Relaxed crystal structures

CaEu2UN4 (I4/mmm), relaxed in r2SCAN:
{"group": "I4/mmm", "cell": {"a": 4.952, "c": 10.264}, "sites": [["Ca", "2a", 0, 0, 0], ["Eu", "4d", 0, 0.5, 0.25], ["U", "2b", 0, 0, 0.5], ["N", "4c", 0, 0.5, 0], ["N", "4e", 0, 0, 0.2956]]}

U3TaN4 (I4/mmm), relaxed in r2SCAN:
{"group": "I4/mmm", "cell": {"a": 4.746, "c": 9.533}, "sites": [["Ta", "2a", 0, 0, 0], ["U", "2b", 0, 0, 0.5], ["U", "4d", 0, 0.5, 0.25], ["N", "4c", 0, 0.5, 0], ["N", "4e", 0, 0, 0.2344]]}

U11N9 (C2/m), relaxed in r2SCAN:
{"group": "C2/m", "cell": {"a": 51.056, "b": 3.456, "c": 3.515, "beta": 91.97}, "sites": [["U", "2a", 0, 0, 0], ["U", "4i", 0.0959, 0, 0.1145], ["U", "4i", 0.191, 0, 0.2259], ["U", "4i", 0.2627, 0, 0.1918], ["U", "4i", 0.3563, 0, 0.3278], ["U", "4i", 0.452, 0, 0.4427], ["N", "2d", 0, 0.5, 0.5], ["N", "4i", 0.0479, 0, 0.0572], ["N", "4i", 0.144, 0, 0.1718], ["N", "4i", 0.3086, 0, 0.2815], ["N", "4i", 0.4042, 0, 0.3854]]}

U11N9 (C2/m), no spin, relaxed in r2SCAN:
{"group": "C2/m", "cell": {"a": 50.698, "b": 3.459, "c": 3.402, "beta": 93.61}, "sites": [["U", "2a", 0, 0, 0], ["U", "4i", 0.0956, 0, 0.0894], ["U", "4i", 0.1916, 0, 0.1813], ["U", "4i", 0.2634, 0, 0.2023], ["U", "4i", 0.3567, 0, 0.3661], ["U", "4i", 0.4522, 0, 0.4552], ["N", "2d", 0, 0.5, 0.5], ["N", "4i", 0.0478, 0, 0.0449], ["N", "4i", 0.1437, 0, 0.1348], ["N", "4i", 0.3104, 0, 0.328], ["N", "4i", 0.4045, 0, 0.4106]]}

U3HfN4 (I4/mmm), relaxed in r2SCAN:
{"group": "I4/mmm", "cell": {"a": 4.79, "c": 9.587}, "sites": [["Hf", "2a", 0, 0, 0], ["U", "2b", 0, 0, 0.5], ["U", "4d", 0, 0.5, 0.25], ["N", "4c", 0, 0.5, 0], ["N", "4e", 0, 0, 0.2371]]}

U9N8 (C2/m), relaxed in r2SCAN:
{"group": "C2/m", "cell": {"a": 43.26, "b": 3.405, "c": 3.543, "beta": 91.88}, "sites": [["U", "2a", 0, 0, 0], ["U", "4i", 0.1087, 0, 0.1111], ["U", "4i", 0.2216, 0, 0.2223], ["U", "4i", 0.335, 0, 0.3341], ["U", "4i", 0.4482, 0, 0.4443], ["N", "4i", 0.0544, 0, 0.0518], ["N", "4i", 0.1651, 0, 0.1662], ["N", "4i", 0.2783, 0, 0.2777], ["N", "4i", 0.3924, 0, 0.3886]]}

U4HfN5 (I4/mmm), relaxed in r2SCAN:
{"group": "I4/mmm", "cell": {"a": 3.412, "c": 24.032}, "sites": [["Hf", "2a", 0, 0, 0], ["N", "2b", 0, 0, 0.5], ["N", "4e", 0, 0, 0.0934], ["U", "4e", 0, 0, 0.4017], ["U", "4e", 0, 0, 0.1989], ["N", "4e", 0, 0, 0.3004]]}

LuU4N5 (I4/mmm), relaxed in r2SCAN:
{"group": "I4/mmm", "cell": {"a": 3.441, "c": 24.274}, "sites": [["Lu", "2a", 0, 0, 0], ["N", "2b", 0, 0, 0.5], ["N", "4e", 0, 0, 0.0958], ["U", "4e", 0, 0, 0.4001], ["U", "4e", 0, 0, 0.1996], ["N", "4e", 0, 0, 0.2997]]}
